Relaxed structures from a DFT study of an N vacancy near the interface of Al2O3 on Al0.25Ga0.75N(0001)

They can include metastable forms and reference structures, such as a clean host or a free molecule. Learned potentials proposed many of the starting structures, and made any amorphous part.

A periodic cell (Al142Ga112H8N149O158, charge +1), relaxed in HSE06:
569
Lattice="11.037 11.47 0 -11.92 11.47 0 -0.3357 -0.4538 23.5157" pbc="T T T"
N -8.433 12.361 0.018
N 3.043 12.356 0.02
N 5.129 14.65 0.046
N -6.35 14.652 0.042
N 2.52 4 0.112
N -0.528 4.787 0.15
N -3.638 5.492 0.073
N 0.794 10.089 0.068
N 2.082 15.47 0.12
N -0.974 16.267 0.118
N -4.084 16.969 0.072
N 0.357 21.565 0.069
N 0.353 1.683 0.214
N 4.704 6.292 0.212
N -4.563 8.594 0.189
N 6.915 8.599 0.19
N -0.09 13.153 0.206
N -3.201 13.87 0.158
N 8.28 13.871 0.16
N 4.264 17.763 0.209
N 1.728 7.08 0.288
N -1.441 7.838 0.323
N -7.536 9.334 0.256
N 3.94 9.33 0.258
N -2.369 10.921 0.326
N 9.112 10.93 0.327
N -5.39 11.636 0.323
N 6.088 11.636 0.325
N 1.289 18.554 0.286
N -1.884 19.319 0.329
Al -6.75 12.93 0.731
Al 4.725 12.929 0.733
Ga -9.74 13.651 0.73
Ga 1.735 13.651 0.728
Ga -4.575 15.192 0.691
Ga 6.899 15.188 0.696
Ga -1.008 2.996 0.775
Ga 1.226 5.255 0.823
Ga -1.915 6.001 0.823
Ga -4.946 6.766 0.783
Ga -8.916 10.627 0.765
Ga 2.559 10.625 0.764
Ga -0.529 11.341 0.81
Ga -1.448 14.478 0.755
Ga -7.607 15.935 0.769
Ga 3.871 15.936 0.77
Ga 0.776 16.727 0.808
Ga -2.353 17.474 0.81
Ga -5.386 18.238 0.785
Ga -0.967 22.809 0.816
Al 3.481 7.576 0.855
Ga 0.349 8.352 0.858
Ga -2.816 9.093 0.898
Ga 8.662 9.099 0.899
Al -5.818 9.838 0.865
Al 5.658 9.838 0.867
Al -3.641 12.189 0.884
Al 7.835 12.189 0.887
Al 3.04 19.048 0.852
Ga -0.09 19.825 0.857
N -0.969 2.967 2.722
N 4.309 4.489 2.73
N -4.96 6.799 2.739
N 6.516 6.799 2.74
N 3.393 7.56 2.741
N -8.931 10.67 2.727
N 2.545 10.668 2.725
N -6.754 12.865 2.677
N 4.724 12.864 2.677
N -9.771 13.64 2.707
N 1.707 13.639 2.703
N -1.409 14.441 2.708
N -4.528 15.196 2.69
N 6.951 15.195 2.693
N 3.869 15.961 2.73
N 2.953 19.033 2.74
N 1.237 5.3 2.771
N -1.872 6.012 2.773
N 0.388 8.305 2.798
N -2.758 9.089 2.816
N 8.719 9.092 2.817
N -5.823 9.891 2.752
N 5.653 9.891 2.753
N -0.535 11.37 2.753
N 10.944 11.37 2.759
N -3.682 12.152 2.763
N 7.795 12.153 2.765
N 0.794 16.774 2.761
N -2.313 17.485 2.764
N -0.053 19.779 2.798
Al -5.42 11.653 3.341
Al 6.055 11.652 3.342
Al -8.48 12.401 3.341
Al 2.995 12.4 3.339
Ga -6.285 14.664 3.323
Ga 5.19 14.663 3.323
Ga 2.103 15.446 3.346
Ga 0.362 1.695 3.363
Ga 2.548 3.974 3.355
Ga -0.533 4.746 3.389
Ga -3.654 5.502 3.363
Ga 4.748 6.282 3.356
Al 1.678 7.045 3.383
Ga -1.415 7.806 3.388
Ga -4.529 8.579 3.408
Ga 6.948 8.579 3.407
Ga -7.613 9.367 3.352
Ga 3.862 9.366 3.352
Ga 0.803 10.115 3.4
Ga -2.319 10.889 3.394
Ga 9.158 10.889 3.397
Ga -0.081 13.168 3.355
Ga -3.189 13.946 3.354
Ga 8.285 13.944 3.362
Ga -0.975 16.218 3.38
Ga -4.093 16.973 3.358
Ga 4.307 17.754 3.354
Al 1.237 18.515 3.377
Ga -1.857 19.277 3.383
Ga 0.364 21.585 3.402
N -5.398 11.649 5.244
N 6.078 11.646 5.244
N 0.314 1.718 5.323
N -2.697 2.473 5.321
N 2.545 3.972 5.31
N -0.551 4.703 5.349
N -3.668 5.542 5.316
N -6.684 6.314 5.313
N 4.794 6.309 5.315
N 1.665 7.032 5.282
N -1.443 7.835 5.338
N -7.637 9.388 5.307
N 3.838 9.383 5.304
N 0.825 10.123 5.346
N -2.305 10.836 5.348
N -8.515 12.366 5.264
N 2.962 12.364 5.257
N -0.129 13.189 5.313
N -3.136 13.944 5.313
N -6.275 14.681 5.283
N 5.202 14.682 5.282
N 2.102 15.445 5.299
N -0.992 16.176 5.34
N -4.109 17.012 5.313
N 1.225 18.505 5.277
N -1.885 19.307 5.335
N -4.49 8.562 5.36
N 6.987 8.56 5.359
N -10.652 10.126 5.351
N 9.172 10.837 5.35
Ga 2.096 2.19 5.946
Al -0.976 2.954 5.95
Ga -4.066 3.731 5.919
Ga 4.324 4.502 5.899
Ga -1.874 6.024 5.924
Al -4.948 6.805 5.911
Al 6.53 6.802 5.91
Ga -8.048 7.581 5.916
Ga 3.431 7.578 5.919
Ga 0.348 8.325 5.94
Al -2.742 9.084 5.932
Al 8.734 9.082 5.931
Ga -5.843 9.871 5.92
Ga 5.631 9.866 5.915
Al -8.927 10.628 5.924
Al 2.551 10.629 5.926
Ga -3.631 12.15 5.927
Ga 7.842 12.147 5.927
Ga -6.739 12.898 5.901
Ga 4.732 12.897 5.9
Ga 1.655 13.66 5.944
Al -1.414 14.427 5.944
Ga -4.503 15.201 5.918
Ga 3.877 15.975 5.89
Ga 0.782 16.722 5.948
Ga -2.314 17.494 5.919
Ga -0.094 19.794 5.936
Ga -0.091 -0.085 5.966
Ga 1.224 5.251 5.955
Ga -0.529 11.387 5.962
N 4.277 4.485 7.842
N -4.94 6.806 7.8
N 6.536 6.802 7.799
N -2.717 9.094 7.829
N 8.756 9.095 7.829
N -8.908 10.611 7.839
N 2.57 10.602 7.828
N 3.832 15.967 7.832
N -0.055 -0.055 7.926
N 2.065 2.218 7.943
N -0.975 2.897 7.863
N -4.039 3.698 7.873
N 1.257 5.218 7.935
N -1.855 6.007 7.867
N -8.04 7.628 7.873
N 3.438 7.615 7.875
N 0.354 8.31 7.89
N -5.885 9.884 7.871
N 5.588 9.873 7.864
N -0.491 11.415 7.921
N -3.628 12.177 7.886
N 7.844 12.172 7.887
N -6.761 12.911 7.862
N 4.72 12.913 7.853
N 1.622 13.696 7.923
N -1.412 14.375 7.856
N -4.476 15.166 7.868
N 0.816 16.698 7.926
N -2.295 17.481 7.861
N -0.088 19.785 7.887
Ga -6.715 6.298 8.411
Ga 4.765 6.289 8.418
Ga -4.509 8.618 8.436
Ga 6.964 8.613 8.436
Ga 5.185 14.703 8.436
Al 0.33 1.681 8.549
Al -2.729 2.445 8.459
Al 2.58 3.965 8.481
Ga -0.568 4.711 8.502
Ga -3.633 5.52 8.466
Ga 1.685 7.049 8.508
Ga -1.414 7.789 8.507
Al -7.61 9.381 8.469
Al 3.86 9.374 8.469
Ga -10.671 10.09 8.538
Ga 0.815 10.089 8.539
Ga -2.277 10.883 8.496
Ga 9.194 10.881 8.5
Ga -5.411 11.676 8.526
Ga 6.059 11.66 8.501
Ga -8.512 12.392 8.464
Ga 2.956 12.388 8.509
Al -0.105 13.157 8.54
Al -3.161 13.921 8.457
Ga -6.281 14.693 8.461
Al 2.134 15.439 8.476
Ga -1.005 16.187 8.502
Ga -4.072 16.989 8.462
Ga 1.244 18.522 8.506
Ga -1.858 19.26 8.503
N -2.701 2.466 10.344
N -6.703 6.284 10.332
N 4.776 6.264 10.342
N -3.126 13.947 10.339
N 2.663 3.956 10.397
N -3.657 5.531 10.418
N -4.527 8.693 10.371
N 6.944 8.693 10.372
N -7.616 9.442 10.369
N 3.859 9.407 10.368
N -2.243 10.87 10.444
N 9.217 10.879 10.448
N -6.288 14.739 10.377
N 5.161 14.74 10.373
N 2.215 15.449 10.387
N -4.089 17.017 10.411
N 0.313 1.672 10.505
N -0.594 4.682 10.474
N 1.703 7.016 10.486
N -1.404 7.747 10.458
N -10.619 10.045 10.505
N 0.861 10.028 10.509
N -5.433 11.692 10.471
N 6.02 11.675 10.465
O -8.65 12.315 10.462
N 2.928 12.356 10.48
N -0.13 13.146 10.493
N -1.031 16.171 10.474
N 1.265 18.503 10.482
N -1.847 19.233 10.451
Ga -4.077 3.712 10.91
Ga 1.238 5.194 10.888
Ga -4.492 15.203 10.913
Ga 0.803 16.671 10.89
Al -1.025 2.923 11.045
Al 4.404 4.537 10.974
Ga -4.964 6.863 10.95
Ga 6.514 6.862 10.953
Ga -7.971 7.607 10.963
Ga 3.506 7.589 10.967
Ga -2.718 9.099 11
Ga 8.751 9.101 11
Al -5.857 9.925 10.969
Al 5.601 9.903 10.98
Ga -3.601 12.155 11.043
Ga 4.68 12.983 11.025
Al -1.448 14.403 11.038
Al 3.942 16.034 10.98
Ga 2.064 2.253 11.102
Al -8.929 10.593 11.118
Al 2.56 10.596 11.114
Ga 7.84 12.154 11.053
Ga 1.648 13.699 11.064
Ga -0.095 19.721 11.147
Ga -1.927 5.996 11.163
Ga 0.349 8.24 11.157
Ga -11.982 11.274 11.186
Ga -0.485 11.279 11.181
Ga -2.365 17.483 11.168
Ga -6.542 13.067 11.437
H -3.537 12.207 12.584
H 7.885 12.19 12.592
O 1.098 4.998 12.719
O -4.844 7.316 12.721
O 6.608 7.323 12.725
O -6.095 9.892 12.711
O 5.35 9.892 12.721
O 6.872 14.838 12.744
O 4.284 16.236 12.749
O 0.723 16.459 12.719
O -7.579 7.495 12.765
O 3.899 7.461 12.77
O -2.382 8.937 12.825
O 4.282 13.493 12.843
O -4.579 14.841 12.752
O -7.214 16.156 12.758
O -2.85 20.419 12.823
O -1.101 2.974 12.883
O -8.868 10.818 12.905
O 2.604 10.783 12.916
O -1.507 14.445 12.866
O 1.854 2.43 12.963
O -2.419 6.084 13.022
O -0.226 10.712 12.989
O 1.429 13.895 12.985
O -2.901 17.575 13.004
O -0.202 19.337 13.046
O -0.673 22.174 12.983
O 0.238 7.84 13.076
Al -3.289 7.625 13.553
Al -6.27 14.771 13.616
Al 5.226 14.855 13.62
Al -3.753 19.101 13.555
Al -2.764 2.841 13.748
Al 0.455 3.592 13.672
Al -6.123 8.285 13.677
Al 5.34 8.278 13.689
Al -3.152 14.314 13.733
Al 0.073 15.033 13.668
Al 4.013 6.019 13.78
Al 0.828 6.345 13.826
Al -7.27 10.736 13.768
Al 4.183 10.713 13.818
Al 3.552 17.521 13.787
Al 0.395 17.836 13.784
Al -0.881 9.195 13.95
Al 2.87 13.628 13.986
Al -1.348 20.647 13.951
Al -10.352 11.138 14.194
Al 1.139 11.152 14.203
Al -9.209 13.858 14.538
O 2.426 6.138 14.633
O 8.214 12.742 14.621
O -3.255 12.752 14.623
O -0.802 16.808 14.592
O 1.975 17.649 14.64
O -0.305 5.174 14.686
O 6.97 8.543 14.75
O -4.492 8.55 14.732
O -6.457 11.962 14.745
Al -2.154 5.673 14.804
O -7.192 9.336 14.845
O 5.077 11.87 14.812
O -7.792 14.924 14.835
O 3.698 14.994 14.848
Al -2.579 17.166 14.793
O 5.104 6.749 14.922
O -6.367 6.786 14.902
O 4.276 9.297 14.86
O 0.384 0.783 15.046
O -1.846 7.556 14.995
O 2.63 12.17 15.012
O -2.902 15.416 15.043
O -2.311 19.068 14.986
O -2.49 3.943 15.053
O 0.734 9.636 15.129
O -2.014 10.19 15.109
O 9.465 10.19 15.114
O -8.956 12.184 15.101
O -0.018 12.263 15.059
O -5.261 14.393 15.084
O 6.23 14.38 15.076
O 0.294 21.108 15.123
O 1.263 3.149 15.279
Al -1.768 11.918 15.254
Al 9.683 11.912 15.258
Al -4.919 12.569 15.411
Al 6.576 12.55 15.428
O 0.41 14.815 15.402
O -3.955 5.855 15.546
O -4.386 17.323 15.523
Al 8.002 9.529 15.837
Al -3.499 9.567 15.817
Al -4.971 7.247 15.999
Al 6.518 7.228 16.009
Al -4.013 4.138 16.178
Al -4.415 15.614 16.166
Al -7.459 12.231 16.328
Al -0.55 16.209 16.329
Al 2.412 6.403 16.39
O -4.268 11.018 16.364
O 7.256 10.998 16.398
Al 4.049 12.231 16.353
Al 1.919 17.827 16.411
Al -0.174 4.955 16.495
Al -7.446 9.039 16.529
Al 0.561 1.901 16.554
Al 4.064 9.056 16.554
Al 0.103 13.392 16.554
Al -7.548 15.346 16.588
Al 3.894 15.328 16.59
O -8.958 8.11 16.708
O 2.56 8.138 16.711
O -1.186 1.337 16.752
O -1.753 5.741 16.837
O 0.749 6.36 16.78
Al 0.981 9.073 16.775
O -1.62 12.754 16.774
O -2.167 17.155 16.811
Al 0.546 20.574 16.772
Al -1.86 7.527 16.907
O 0.3 17.624 16.85
Al -2.268 18.937 16.908
O -3.51 8.204 16.961
O -5.816 12.8 17.009
O 5.703 12.805 17.027
O -3.929 19.634 16.975
O 3.367 13.737 17.148
O -8.136 13.763 17.126
O -6.174 7.952 17.211
O 5.324 7.952 17.222
O -5.986 15.904 17.231
O 5.477 15.879 17.237
O 3.248 5.124 17.262
O -0.697 8.81 17.316
O -7.541 10.664 17.277
O 3.959 10.673 17.303
O 2.82 16.589 17.286
O -1.117 20.252 17.303
O -0.076 3.461 17.41
O -0.652 14.879 17.549
O -2.982 3.742 17.655
O -3.44 15.177 17.659
Al -1.939 2.38 17.927
Al 6.7 11.739 17.918
Al -4.791 11.761 17.905
Al -2.324 13.855 17.94
O -10.437 12.796 18.003
O 1.052 12.791 18.003
O -9.921 9.804 18.362
O 1.55 9.79 18.364
Al -2.43 5.279 18.583
O -3.455 12.566 18.619
O 8.025 12.569 18.632
Al -2.84 16.714 18.555
Al -8.632 13.721 18.831
Al 2.817 13.706 18.827
O -1.785 7.138 18.875
Al -6.426 7.59 18.935
Al 5.065 7.593 18.944
O -2.198 18.579 18.854
Al -1.214 9.221 18.998
Al -1.643 20.692 18.973
O -5.596 10.71 19.073
O 5.894 10.703 19.093
Al -10.399 11.386 19.102
Al 1.068 11.378 19.102
Al -6.028 16.026 19.058
Al 5.427 16.02 19.064
O 2.113 3.603 19.208
Al 2.925 5.235 19.248
O -2.814 10.027 19.218
O 8.679 10.03 19.213
Al -7.413 10.568 19.198
Al 4.074 10.57 19.224
O -0.647 10.929 19.209
O 1.653 15.063 19.216
Al 2.469 16.695 19.244
O -1.082 22.412 19.18
Al 0.287 3.385 19.279
O -0.794 4.876 19.35
O 4.642 5.925 19.284
O 1.67 6.564 19.333
O -7.752 8.733 19.258
O 3.735 8.733 19.265
Al -0.179 14.828 19.334
O 4.194 17.396 19.298
O -0.94 2.11 19.397
O 1.229 18.038 19.353
Al 1.937 8.368 19.531
O -8.529 12.001 19.454
O 2.943 11.992 19.473
O -1.397 13.538 19.475
O -7.129 14.669 19.525
O 4.336 14.664 19.54
O -1.282 16.313 19.495
Al 1.49 19.839 19.531
O -3.965 5.118 19.584
Al -2.101 11.866 19.558
Al 9.398 11.88 19.55
O -4.392 16.593 19.577
Al -0.202 6.584 19.694
Al -4.391 9.617 19.727
Al 7.107 9.609 19.731
Al -0.637 18.045 19.694
O -5.004 8.023 19.804
O 6.485 8.022 19.816
O 0.107 8.42 19.965
O -0.336 19.904 19.956
O -10.343 11.127 21.017
O 1.138 11.114 21.023
O 0.525 3.546 21.186
O 3.035 5.048 21.171
O -7.513 10.532 21.183
O 3.972 10.527 21.194
O -5.215 13.48 21.225
O 6.272 13.492 21.227
O 0.091 14.991 21.218
O 2.59 16.511 21.174
O -9.443 8.589 21.348
O 2.038 8.577 21.349
O -2.654 11.997 21.286
O 8.857 12.018 21.278
O -0.713 6.244 21.433
O -8.529 13.677 21.413
O 2.952 13.67 21.429
Al -6.701 14.33 21.432
Al 4.772 14.328 21.429
O -6.14 16.156 21.418
O 5.336 16.154 21.426
O -2.536 3.772 21.471
Al -3.903 5.044 21.53
O -4.264 9.678 21.497
O 7.234 9.683 21.499
O -2.997 15.24 21.482
Al -4.338 16.519 21.519
O -1.119 17.758 21.456
O -3.485 6.841 21.608
O -6.672 7.56 21.6
O 4.813 7.557 21.602
O -1.474 9.186 21.62
Al 0.466 9.516 21.637
Al -8.747 11.846 21.553
Al 2.729 11.843 21.555
O -3.913 18.318 21.61
O -1.904 20.674 21.627
Al 0.025 20.991 21.634
Al 2.223 3.562 21.74
Al -1.338 15.935 21.716
Al -0.89 4.443 21.78
Al -4.873 7.995 21.756
Al 6.616 7.998 21.762
Al -3.6 13.512 21.778
Al 7.883 13.516 21.784
Al 1.785 15.025 21.75
Al 4.458 5.815 21.864
Al -7.821 8.926 21.904
Al 3.659 8.92 21.908
Al 4.01 17.285 21.858
Al -1.871 7.448 22.013
Al -2.747 10.393 22.021
Al 8.746 10.408 22.022
Al -2.301 18.933 22.019
H 0.007 1.206 22.71
H -0.431 12.679 22.702
H 1.37 6.647 22.785
H -5.696 11.161 22.815
H 5.782 11.159 22.817
H 0.923 18.124 22.783
